Relaxed structures: Im-3m Nb(100) on R-3 CaPtF6(11-20)

8 cells of Nb(100) on 2 of CaPtF6(11-20), with [02-1] along [2-201]; the film is strained by +4.8% and −3.9% in the plane and −0.1% along its normal. The learned potential PET-MAD placed the film on the substrate, for up to three pairs of terminations. DFT then relaxed up to 6 Å on each side of the interface, with the rest of the substrate held and the rest of the film rigid, and the same atoms of each slab alone.

The strained slab of Im-3m Nb(100) alone (Nb56), relaxed in r2SCAN+rVV10:
56
Lattice="1.3326 7.5686 0 -11.555 0 0 0 0 23.04" pbc="T T F"
Nb -4.567 0.633 6.759
Nb -0.067 1.579 6.759
Nb -7.122 2.526 6.759
Nb -2.623 3.472 6.759
Nb -9.678 4.418 6.759
Nb -5.178 5.364 6.759
Nb -0.678 6.31 6.759
Nb -7.734 7.256 6.759
Nb -6.813 0.162 8.203
Nb -2.314 1.108 8.203
Nb -9.369 2.054 8.203
Nb -4.869 3 8.203
Nb -0.37 3.947 8.203
Nb -7.425 4.893 8.203
Nb -2.925 5.839 8.203
Nb -9.98 6.785 8.203
Nb -4.561 0.637 9.855
Nb -0.061 1.583 9.855
Nb -7.117 2.529 9.855
Nb -2.617 3.475 9.855
Nb -9.672 4.421 9.855
Nb -5.173 5.367 9.855
Nb -0.673 6.313 9.855
Nb -7.728 7.26 9.855
Nb -6.808 0.166 11.518
Nb -2.308 1.112 11.518
Nb -9.364 2.058 11.518
Nb -4.864 3.004 11.518
Nb -0.364 3.951 11.518
Nb -7.42 4.897 11.518
Nb -2.92 5.843 11.518
Nb -9.975 6.789 11.518
Nb -4.557 0.64 13.172
Nb -0.058 1.586 13.172
Nb -7.113 2.532 13.172
Nb -2.613 3.478 13.172
Nb -9.668 4.425 13.172
Nb -5.169 5.371 13.172
Nb -0.669 6.317 13.172
Nb -7.724 7.263 13.172
Nb -6.811 0.164 14.83
Nb -2.311 1.11 14.83
Nb -9.366 2.056 14.83
Nb -4.867 3.002 14.83
Nb -0.367 3.948 14.83
Nb -7.422 4.894 14.83
Nb -2.922 5.84 14.83
Nb -9.978 6.786 14.83
Nb -4.566 0.633 16.302
Nb -0.066 1.579 16.302
Nb -7.121 2.525 16.302
Nb -2.621 3.471 16.302
Nb -9.677 4.417 16.302
Nb -5.177 5.363 16.302
Nb -0.677 6.309 16.302
Nb -7.732 7.255 16.302
